Relaxed structures from a DFT study of In on Al's site at the 1/2⟨110⟩ edge dislocation in Al (Fm-3m)

They can include metastable forms and reference structures, such as a clean host or a free molecule. Learned potentials proposed many of the starting structures, and made any amorphous part.

The defect in the dipole's cell (Al743In), relaxed in PBEsol with the first 504 atoms held:
744
Lattice="44.2214 0 0 0.0733 27.8419 2.4589 0 0 9.8355" pbc="T T T"
Al 5.705 1.381 0.748
Al 17.616 1.38 0.744
Al 8.663 1.494 0.717
Al 11.652 1.538 0.703
Al 14.649 1.497 0.713
Al 29.39 0.795 0.841
Al 26.454 0.918 0.82
Al 23.516 1.069 0.798
Al 44.054 1.094 0.795
Al 2.763 1.239 0.775
Al 20.571 1.227 0.774
Al 29.549 7.71 0.784
Al 32.38 7.662 0.786
Al 35.214 7.672 0.785
Al 38.047 7.735 0.78
Al 26.724 7.805 0.781
Al 40.875 7.838 0.775
Al 23.913 7.932 0.781
Al 43.688 7.966 0.775
Al 2.254 8.104 0.787
Al 21.132 8.079 0.795
Al 18.395 8.247 0.841
Al 4.997 8.258 0.827
Al 7.69 8.405 0.917
Al 15.707 8.394 0.939
Al 10.361 8.413 1.019
Al 13.035 8.398 1.031
Al 7.086 3.719 1.524
Al 16.238 3.718 1.517
Al 10.112 3.793 1.476
Al 13.195 3.79 1.47
Al 33.798 3.027 1.644
Al 27.994 3.139 1.628
Al 30.898 3.052 1.641
Al 36.697 3.073 1.636
Al 39.597 3.172 1.621
Al 25.085 3.265 1.61
Al 42.499 3.298 1.605
Al 1.188 3.435 1.587
Al 22.164 3.411 1.589
Al 4.118 3.578 1.564
Al 19.221 3.568 1.561
Al 30.992 10.008 1.591
Al 28.193 10.083 1.593
Al 25.406 10.202 1.598
Al 0.751 10.38 1.605
Al 22.637 10.352 1.61
Al 3.505 10.539 1.625
Al 19.889 10.521 1.634
Al 25.61 17.272 1.602
Al 22.864 17.443 1.628
Al 20.097 17.596 1.641
Al 6.101 17.719 1.649
Al 17.312 17.719 1.646
Al 8.904 17.8 1.65
Al 11.71 17.828 1.65
Al 14.514 17.8 1.649
Al 6.241 10.697 1.658
Al 17.155 10.689 1.668
Al 8.977 10.79 1.696
Al 11.7 10.8 1.716
Al 14.421 10.78 1.704
Al 11.655 6.036 2.095
Al 8.524 6.027 2.199
Al 14.783 6.018 2.173
Al 5.454 5.922 2.335
Al 17.883 5.912 2.322
Al 32.364 5.342 2.441
Al 29.497 5.393 2.436
Al 35.23 5.352 2.439
Al 38.097 5.42 2.431
Al 26.625 5.492 2.425
Al 40.967 5.527 2.42
Al 23.745 5.62 2.411
Al 43.842 5.652 2.407
Al 2.512 5.784 2.388
Al 20.845 5.761 2.386
Al 26.855 12.482 2.41
Al 24.095 12.63 2.425
Al 21.346 12.799 2.448
Al 24.37 19.717 2.442
Al 22.008 26.727 2.445
Al 4.394 26.88 2.424
Al 19.069 26.879 2.423
Al 7.321 27.003 2.404
Al 16.133 27.007 2.401
Al 4.802 12.976 2.467
Al 18.598 12.964 2.473
Al 7.563 13.094 2.491
Al 10.326 13.146 2.512
Al 13.083 13.143 2.515
Al 15.841 13.085 2.497
Al 21.592 19.866 2.459
Al 18.784 19.995 2.46
Al 7.463 20.091 2.46
Al 10.297 20.148 2.455
Al 13.13 20.15 2.454
Al 15.961 20.096 2.456
Al 27.911 26.417 2.5
Al 24.955 26.569 2.469
Al 22.045 1.147 3.245
Al 1.297 1.166 3.244
Al 4.233 1.311 3.221
Al 19.095 1.305 3.219
Al 7.181 1.444 3.191
Al 16.135 1.446 3.186
Al 10.153 1.526 3.166
Al 13.155 1.528 3.164
Al 30.964 7.679 3.245
Al 33.797 7.66 3.245
Al 36.631 7.697 3.241
Al 28.135 7.753 3.241
Al 39.463 7.782 3.236
Al 25.316 7.866 3.239
Al 42.284 7.9 3.233
Al 0.865 8.034 3.237
Al 22.517 8.003 3.244
Al 25.527 14.91 3.235
Al 30.859 0.752 3.307
Al 27.922 0.852 3.29
Al 24.986 0.992 3.268
Al 3.632 8.179 3.261
Al 19.757 8.16 3.271
Al 6.349 8.34 3.325
Al 17.047 8.333 3.343
Al 22.78 15.08 3.26
Al 20.027 15.244 3.281
Al 6.145 15.385 3.292
Al 17.263 15.379 3.293
Al 8.927 15.467 3.3
Al 11.709 15.494 3.305
Al 14.488 15.464 3.302
Al 26.151 21.96 3.344
Al 23.22 22.108 3.301
Al 20.329 22.245 3.282
Al 5.983 22.359 3.272
Al 8.851 22.444 3.263
Al 14.583 22.448 3.261
Al 17.453 22.364 3.269
Al 11.717 22.477 3.258
Al 9.027 8.428 3.433
Al 11.697 8.394 3.499
Al 14.37 8.41 3.452
Al 11.652 3.796 3.923
Al 2.65 3.506 4.036
Al 20.697 3.488 4.035
Al 17.735 3.647 4
Al 5.596 3.651 4.005
Al 8.59 3.769 3.958
Al 14.726 3.768 3.95
Al 32.348 3.03 4.102
Al 35.247 3.042 4.1
Al 29.447 3.089 4.094
Al 38.147 3.118 4.088
Al 26.541 3.199 4.078
Al 41.047 3.233 4.072
Al 23.627 3.337 4.059
Al 43.952 3.366 4.055
Al 29.592 10.04 4.051
Al 26.798 10.138 4.054
Al 24.019 10.274 4.062
Al 21.261 10.434 4.079
Al 2.13 10.458 4.072
Al 4.874 10.62 4.099
Al 18.521 10.609 4.109
Al 15.787 10.747 4.146
Al 7.609 10.757 4.136
Al 24.239 17.359 4.075
Al 21.483 17.522 4.095
Al 18.706 17.662 4.103
Al 7.502 17.765 4.108
Al 10.307 17.821 4.109
Al 13.113 17.821 4.108
Al 15.914 17.766 4.107
Al 24.828 24.307 4.126
Al 21.895 24.46 4.102
Al 4.472 24.598 4.084
Al 18.979 24.6 4.082
Al 7.372 24.71 4.068
Al 16.072 24.715 4.065
Al 10.271 24.779 4.057
Al 13.17 24.782 4.056
Al 10.341 10.801 4.169
Al 13.059 10.794 4.173
Al 10.096 6.039 4.586
Al 13.213 6.032 4.57
Al 6.968 5.985 4.738
Al 16.353 5.978 4.715
Al 19.376 5.836 4.822
Al 3.973 5.853 4.828
Al 11.724 27.094 4.846
Al 33.797 5.339 4.899
Al 28.062 5.438 4.89
Al 30.931 5.361 4.898
Al 36.663 5.38 4.894
Al 39.532 5.47 4.885
Al 25.187 5.554 4.878
Al 42.403 5.588 4.873
Al 1.063 5.718 4.858
Al 22.299 5.689 4.859
Al 28.239 12.423 4.863
Al 25.473 12.552 4.875
Al 22.72 12.714 4.894
Al 3.424 12.899 4.914
Al 19.973 12.884 4.919
Al 6.181 13.042 4.938
Al 17.221 13.032 4.944
Al 25.742 19.634 4.881
Al 22.986 19.793 4.912
Al 20.191 19.933 4.919
Al 6.047 20.046 4.921
Al 17.374 20.05 4.917
Al 8.88 20.126 4.916
Al 14.546 20.129 4.914
Al 11.713 20.156 4.913
Al 26.432 26.49 4.943
Al 23.481 26.648 4.915
Al 2.931 26.811 4.892
Al 20.538 26.804 4.893
Al 5.857 26.946 4.872
Al 17.601 26.947 4.871
Al 8.787 27.05 4.854
Al 14.664 27.054 4.852
Al 8.945 13.128 4.961
Al 14.462 13.121 4.967
Al 11.705 13.151 4.976
Al 8.663 1.494 5.635
Al 11.652 1.538 5.621
Al 14.649 1.497 5.631
Al 26.454 0.919 5.738
Al 23.516 1.069 5.716
Al 44.054 1.094 5.713
Al 2.763 1.239 5.692
Al 20.571 1.227 5.692
Al 5.705 1.381 5.666
Al 17.616 1.38 5.662
Al 29.549 7.71 5.702
Al 32.38 7.662 5.704
Al 35.214 7.672 5.702
Al 38.047 7.735 5.698
Al 26.724 7.805 5.698
Al 40.875 7.838 5.693
Al 23.913 7.932 5.698
Al 43.688 7.966 5.693
Al 2.254 8.104 5.704
Al 21.132 8.079 5.712
Al 4.997 8.258 5.745
Al 26.903 14.833 5.681
Al 24.154 14.994 5.707
Al 21.405 15.164 5.73
Al 4.758 15.325 5.746
Al 18.647 15.317 5.747
Al 21.772 22.178 5.749
Al 18.89 22.308 5.734
Al 7.418 22.407 5.726
Al 16.018 22.412 5.723
Al 10.284 22.468 5.719
Al 13.15 22.47 5.718
Al 29.39 0.795 5.759
Al 18.395 8.247 5.759
Al 7.69 8.405 5.835
Al 7.536 15.433 5.756
Al 15.876 15.428 5.757
Al 10.318 15.488 5.762
Al 13.099 15.486 5.763
Al 24.678 22.036 5.776
Al 10.361 8.413 5.937
Al 13.035 8.397 5.948
Al 15.707 8.394 5.856
Al 7.086 3.719 6.442
Al 16.238 3.718 6.435
Al 10.112 3.792 6.393
Al 13.195 3.789 6.388
Al 27.994 3.139 6.546
Al 39.597 3.172 6.539
Al 25.085 3.265 6.528
Al 42.499 3.298 6.522
Al 1.188 3.435 6.505
Al 22.164 3.411 6.507
Al 4.118 3.578 6.481
Al 19.221 3.568 6.479
Al 30.992 10.008 6.509
Al 28.193 10.083 6.511
Al 25.406 10.202 6.516
Al 0.751 10.38 6.522
Al 22.637 10.352 6.528
Al 3.505 10.539 6.543
Al 25.61 17.272 6.52
Al 22.864 17.443 6.545
Al 20.435 24.532 6.55
Al 5.922 24.658 6.534
Al 17.525 24.662 6.532
Al 8.822 24.752 6.52
Al 11.72 24.79 6.514
Al 14.621 24.756 6.518
Al 33.798 3.027 6.561
Al 30.898 3.052 6.558
Al 36.697 3.073 6.554
Al 19.889 10.521 6.552
Al 6.241 10.697 6.576
Al 17.155 10.689 6.586
Al 8.977 10.79 6.614
Al 11.7 10.8 6.634
Al 14.421 10.78 6.622
Al 20.097 17.596 6.559
Al 6.101 17.719 6.567
Al 17.312 17.719 6.564
Al 8.904 17.8 6.567
Al 11.71 17.828 6.567
Al 14.514 17.8 6.566
Al 26.307 24.227 6.601
Al 23.359 24.385 6.572
Al 11.655 6.036 7.013
Al 8.525 6.027 7.116
Al 14.782 6.018 7.09
Al 17.883 5.912 7.24
Al 38.097 5.42 7.349
Al 26.625 5.492 7.343
Al 40.967 5.527 7.338
Al 23.745 5.62 7.328
Al 43.842 5.652 7.325
Al 2.512 5.784 7.306
Al 20.845 5.761 7.304
Al 5.454 5.922 7.253
Al 26.855 12.481 7.327
Al 24.095 12.63 7.343
Al 4.394 26.88 7.342
Al 19.069 26.879 7.341
Al 7.321 27.003 7.321
Al 16.133 27.007 7.319
Al 10.255 27.081 7.307
Al 13.195 27.084 7.307
Al 32.364 5.342 7.358
Al 29.497 5.393 7.354
Al 35.23 5.352 7.356
Al 21.346 12.799 7.365
Al 4.802 12.976 7.385
Al 18.598 12.964 7.391
Al 7.563 13.094 7.408
Al 10.326 13.146 7.43
Al 13.083 13.143 7.433
Al 15.841 13.085 7.415
Al 24.37 19.717 7.36
Al 21.592 19.866 7.376
Al 18.784 19.995 7.377
Al 7.463 20.091 7.377
Al 10.297 20.148 7.373
Al 13.13 20.15 7.372
Al 15.961 20.096 7.374
Al 27.911 26.417 7.418
Al 24.955 26.569 7.387
Al 22.008 26.727 7.363
Al 4.233 1.311 8.139
Al 19.095 1.305 8.136
Al 7.181 1.444 8.108
Al 16.135 1.446 8.104
Al 10.153 1.526 8.083
Al 13.154 1.528 8.081
Al 30.859 0.752 8.224
Al 27.922 0.852 8.207
Al 24.986 0.992 8.185
Al 22.045 1.147 8.163
Al 1.297 1.166 8.161
Al 30.964 7.68 8.162
Al 33.797 7.66 8.162
Al 36.631 7.697 8.159
Al 28.135 7.753 8.158
Al 39.463 7.782 8.153
Al 25.316 7.866 8.156
Al 42.284 7.9 8.15
Al 0.865 8.034 8.155
Al 22.518 8.003 8.161
Al 3.632 8.179 8.178
Al 19.757 8.159 8.188
Al 6.349 8.34 8.242
Al 25.527 14.91 8.153
Al 22.78 15.08 8.178
Al 20.027 15.244 8.198
Al 6.145 15.385 8.21
Al 17.263 15.379 8.211
Al 8.927 15.467 8.218
Al 11.709 15.494 8.223
Al 14.488 15.464 8.22
Al 23.22 22.108 8.219
Al 20.329 22.245 8.2
Al 5.983 22.359 8.19
Al 8.851 22.444 8.18
Al 14.583 22.448 8.178
Al 17.453 22.364 8.187
Al 11.717 22.477 8.176
Al 17.047 8.334 8.26
Al 26.151 21.96 8.262
Al 9.026 8.428 8.35
Al 11.697 8.394 8.416
Al 14.37 8.41 8.369
Al 11.652 3.796 8.841
Al 17.735 3.647 8.917
Al 5.597 3.651 8.922
Al 8.59 3.769 8.875
Al 14.726 3.768 8.867
Al 32.348 3.03 9.02
Al 35.247 3.042 9.017
Al 29.447 3.089 9.011
Al 38.147 3.118 9.005
Al 26.541 3.199 8.996
Al 41.047 3.233 8.989
Al 23.627 3.337 8.976
Al 43.952 3.366 8.972
Al 2.649 3.506 8.953
Al 20.697 3.488 8.953
Al 29.592 10.04 8.968
Al 26.798 10.138 8.971
Al 24.019 10.274 8.979
Al 21.261 10.434 8.996
Al 2.13 10.458 8.99
Al 4.874 10.62 9.017
Al 18.522 10.609 9.026
Al 24.239 17.359 8.993
Al 21.483 17.522 9.012
Al 18.706 17.662 9.021
Al 7.502 17.765 9.025
Al 10.307 17.821 9.026
Al 13.113 17.821 9.025
Al 15.914 17.766 9.024
Al 24.828 24.307 9.044
Al 21.895 24.46 9.019
Al 4.472 24.598 9.001
Al 18.979 24.6 8.999
Al 7.372 24.71 8.985
Al 16.072 24.715 8.983
Al 10.271 24.779 8.975
Al 13.17 24.782 8.974
Al 15.787 10.747 9.063
Al 7.609 10.757 9.053
Al 10.341 10.801 9.086
Al 13.059 10.794 9.09
Al 10.095 6.039 9.503
Al 13.213 6.032 9.488
Al 16.352 5.978 9.631
Al 19.376 5.836 9.739
Al 3.973 5.853 9.745
Al 6.968 5.985 9.654
Al 33.797 5.339 9.816
Al 28.062 5.438 9.807
Al 30.931 5.361 9.815
Al 36.663 5.38 9.811
Al 39.532 5.47 9.802
Al 25.187 5.554 9.795
Al 42.403 5.588 9.79
Al 1.063 5.718 9.775
Al 22.299 5.689 9.777
Al 28.239 12.423 9.78
Al 25.473 12.552 9.792
Al 22.72 12.714 9.812
Al 3.424 12.899 9.832
Al 19.973 12.884 9.837
Al 25.742 19.634 9.798
Al 22.986 19.793 9.829
Al 20.191 19.933 9.836
Al 6.047 20.046 9.838
Al 17.374 20.05 9.834
Al 8.88 20.126 9.833
Al 14.546 20.129 9.831
Al 11.713 20.156 9.83
Al 23.481 26.648 9.833
Al 2.931 26.811 9.81
Al 20.538 26.804 9.81
Al 5.857 26.946 9.79
Al 17.601 26.948 9.788
Al 8.787 27.05 9.771
Al 11.724 27.094 9.764
Al 14.664 27.054 9.77
Al 6.181 13.042 9.855
Al 17.221 13.032 9.861
Al 8.945 13.128 9.878
Al 14.462 13.122 9.884
Al 11.705 13.151 9.893
Al 26.432 26.49 9.86
Al 26.903 14.833 10.599
Al 24.154 14.994 10.624
Al 21.405 15.164 10.648
Al 7.418 22.407 10.643
Al 16.018 22.412 10.64
Al 10.284 22.468 10.636
Al 13.15 22.47 10.635
Al 4.758 15.325 10.664
Al 18.647 15.317 10.664
Al 7.536 15.433 10.673
Al 15.876 15.428 10.674
Al 10.318 15.488 10.68
Al 13.099 15.486 10.681
Al 24.677 22.036 10.693
Al 21.772 22.178 10.667
Al 18.89 22.308 10.651
Al 17.525 24.662 11.449
Al 8.822 24.751 11.437
Al 11.72 24.79 11.431
Al 14.621 24.756 11.435
Al 26.307 24.227 11.519
Al 23.359 24.385 11.489
Al 20.435 24.532 11.468
Al 5.922 24.658 11.452
Al 10.255 27.081 12.225
Al 13.195 27.084 12.224
Al 35.266 0.745 0.846
Al 38.203 0.83 0.831
Al 41.133 0.957 0.813
Al 32.324 0.732 0.852
Al 31.065 17.024 1.533
Al 33.78 16.999 1.526
Al 36.504 16.978 1.546
Al 33.795 9.985 1.591
Al 36.601 10.02 1.592
Al 39.407 10.106 1.592
Al 42.2 10.23 1.595
Al 28.338 17.106 1.567
Al 39.275 17.076 1.584
Al 42.01 17.282 1.615
Al 0.541 17.448 1.636
Al 3.311 17.597 1.646
Al 32.413 19.416 2.206
Al 35.051 19.376 2.227
Al 29.762 19.41 2.287
In 37.801 19.509 2.342
Al 32.403 12.323 2.396
Al 35.183 12.325 2.399
Al 29.626 12.375 2.4
Al 37.968 12.381 2.407
Al 40.748 12.498 2.416
Al 43.513 12.654 2.428
Al 2.048 12.817 2.445
Al 27.091 19.544 2.389
Al 40.587 19.559 2.419
Al 1.471 26.74 2.443
Al 43.291 19.726 2.454
Al 1.836 19.866 2.466
Al 4.64 19.992 2.464
Al 30.877 26.309 2.528
Al 33.864 26.292 2.536
Al 36.864 26.342 2.515
Al 39.829 26.465 2.486
Al 42.766 26.597 2.462
Al 31.037 14.684 3.19
Al 33.794 14.661 3.187
Al 36.554 14.675 3.206
Al 28.279 14.766 3.211
Al 39.322 14.764 3.229
Al 42.077 14.933 3.248
Al 33.796 0.727 3.309
Al 36.735 0.782 3.297
Al 39.667 0.889 3.281
Al 42.597 1.028 3.265
Al 0.614 15.095 3.266
Al 3.374 15.253 3.282
Al 41.557 21.985 3.327
Al 0.242 22.116 3.3
Al 3.116 22.244 3.284
Al 38.62 21.965 3.443
Al 29.194 21.825 3.468
Al 32.328 21.783 3.589
Al 35.422 21.772 3.567
Al 32.433 17.016 3.986
Al 35.156 17.012 3.994
Al 29.706 17.054 4.009
Al 26.974 17.183 4.044
Al 32.393 9.989 4.05
Al 35.198 9.996 4.051
Al 38.005 10.057 4.051
Al 40.805 10.164 4.053
Al 43.588 10.303 4.058
Al 37.891 17.023 4.062
Al 40.623 17.215 4.065
Al 43.375 17.373 4.087
Al 1.921 17.526 4.102
Al 4.704 17.662 4.107
Al 42.884 24.331 4.12
Al 1.574 24.468 4.101
Al 30.811 24.04 4.212
Al 33.878 24.026 4.232
Al 27.794 24.149 4.164
Al 36.924 24.074 4.186
Al 39.97 24.23 4.16
Al 31.107 19.406 4.695
Al 33.779 19.416 4.665
Al 36.439 19.363 4.819
Al 28.438 19.461 4.8
Al 31.014 12.343 4.856
Al 33.793 12.319 4.855
Al 36.576 12.349 4.864
Al 39.359 12.436 4.872
Al 42.131 12.577 4.879
Al 0.67 12.735 4.894
Al 39.171 19.51 4.895
Al 41.891 19.657 4.899
Al 0.434 19.798 4.924
Al 3.231 19.931 4.925
Al 41.308 26.539 4.939
Al 44.23 26.668 4.912
Al 32.37 26.287 4.994
Al 35.368 26.306 4.984
Al 29.39 26.355 4.975
Al 38.344 26.395 4.958
Al 32.416 14.667 5.643
Al 38.202 0.83 5.748
Al 41.131 0.954 5.731
Al 29.659 14.717 5.658
Al 35.174 14.67 5.652
Al 37.939 14.718 5.685
Al 40.7 14.856 5.696
Al 43.456 15.013 5.715
Al 1.993 15.175 5.733
Al 4.55 22.304 5.736
Al 32.327 0.729 5.768
Al 35.267 0.745 5.764
Al 40.098 21.929 5.827
Al 43.016 22.049 5.768
Al 1.681 22.18 5.75
Al 37.044 21.804 5.92
Al 27.652 21.884 5.851
Al 30.769 21.793 6.006
Al 33.87 21.778 6.056
Al 33.791 17.011 6.444
Al 33.795 9.986 6.509
Al 36.602 10.02 6.51
Al 39.406 10.106 6.511
Al 42.199 10.232 6.513
Al 31.072 17.028 6.451
Al 36.519 17.021 6.491
Al 28.34 17.107 6.484
Al 39.261 17.132 6.521
Al 42.002 17.292 6.533
Al 0.536 17.45 6.554
Al 3.31 17.597 6.563
Al 29.295 24.081 6.647
Al 38.45 24.124 6.618
Al 41.423 24.265 6.6
Al 0.119 24.398 6.569
Al 3.024 24.535 6.552
Al 32.342 24.028 6.69
Al 35.421 24.033 6.658
Al 32.439 19.419 7.123
Al 29.773 19.412 7.202
Al 35.105 19.392 7.17
Al 32.404 12.325 7.313
Al 35.184 12.329 7.317
Al 29.626 12.375 7.317
Al 37.968 12.386 7.327
Al 40.746 12.504 7.332
Al 43.513 12.654 7.343
Al 37.803 19.429 7.26
Al 27.095 19.545 7.307
Al 40.527 19.576 7.327
Al 2.048 12.817 7.362
Al 43.267 19.726 7.372
Al 1.829 19.866 7.383
Al 4.638 19.992 7.382
Al 30.876 26.31 7.447
Al 33.875 26.284 7.449
Al 36.861 26.346 7.424
Al 39.824 26.457 7.404
Al 42.768 26.598 7.383
Al 1.47 26.74 7.361
Al 31.037 14.684 8.107
Al 33.794 14.662 8.103
Al 36.555 14.689 8.128
Al 28.279 14.766 8.128
Al 39.32 14.786 8.148
Al 33.795 0.728 8.227
Al 36.736 0.78 8.217
Al 39.669 0.891 8.198
Al 42.594 1.024 8.18
Al 42.081 14.929 8.163
Al 0.615 15.094 8.183
Al 3.375 15.253 8.199
Al 0.239 22.114 8.217
Al 3.116 22.243 8.202
Al 38.563 21.857 8.326
Al 41.559 21.981 8.25
Al 29.194 21.824 8.383
Al 35.438 21.802 8.439
Al 32.335 21.782 8.519
Al 32.43 17.014 8.902
Al 35.15 17.015 8.92
Al 29.705 17.055 8.924
Al 32.393 9.989 8.967
Al 35.198 9.995 8.968
Al 38.005 10.056 8.969
Al 40.805 10.164 8.969
Al 43.589 10.302 8.975
Al 37.887 17.077 8.962
Al 26.974 17.182 8.962
Al 40.636 17.201 8.981
Al 43.379 17.37 9.004
Al 1.922 17.526 9.018
Al 4.704 17.662 9.024
Al 42.882 24.329 9.04
Al 1.572 24.467 9.019
Al 30.809 24.039 9.132
Al 33.883 24.031 9.144
Al 27.794 24.148 9.081
Al 36.938 24.097 9.085
Al 39.937 24.188 9.063
Al 31.103 19.406 9.607
Al 33.769 19.412 9.587
Al 36.436 19.43 9.613
Al 28.437 19.46 9.717
Al 39.183 19.487 9.698
Al 31.013 12.341 9.773
Al 33.791 12.315 9.771
Al 36.575 12.345 9.779
Al 39.36 12.434 9.786
Al 42.134 12.57 9.795
Al 0.671 12.734 9.811
Al 41.893 19.649 9.814
Al 0.434 19.797 9.836
Al 3.231 19.931 9.842
Al 41.297 26.526 9.85
Al 44.23 26.668 9.83
Al 32.37 26.287 9.909
Al 35.369 26.309 9.903
Al 29.39 26.355 9.893
Al 38.349 26.399 9.874
Al 29.657 14.715 10.575
Al 32.412 14.662 10.56
Al 35.168 14.654 10.567
Al 37.939 14.706 10.591
Al 40.707 14.836 10.611
Al 43.46 15.009 10.633
Al 1.995 15.174 10.651
Al 40.08 21.909 10.733
Al 43.014 22.047 10.688
Al 1.68 22.179 10.667
Al 4.551 22.304 10.654
Al 27.653 21.883 10.769
Al 36.971 21.91 10.802
Al 30.764 21.79 10.924
Al 33.899 21.78 10.968
Al 38.455 24.141 11.538
Al 41.414 24.259 11.506
Al 0.118 24.398 11.487
Al 3.023 24.534 11.468
Al 32.345 24.023 11.602
Al 29.293 24.082 11.565
Al 35.396 24.058 11.601
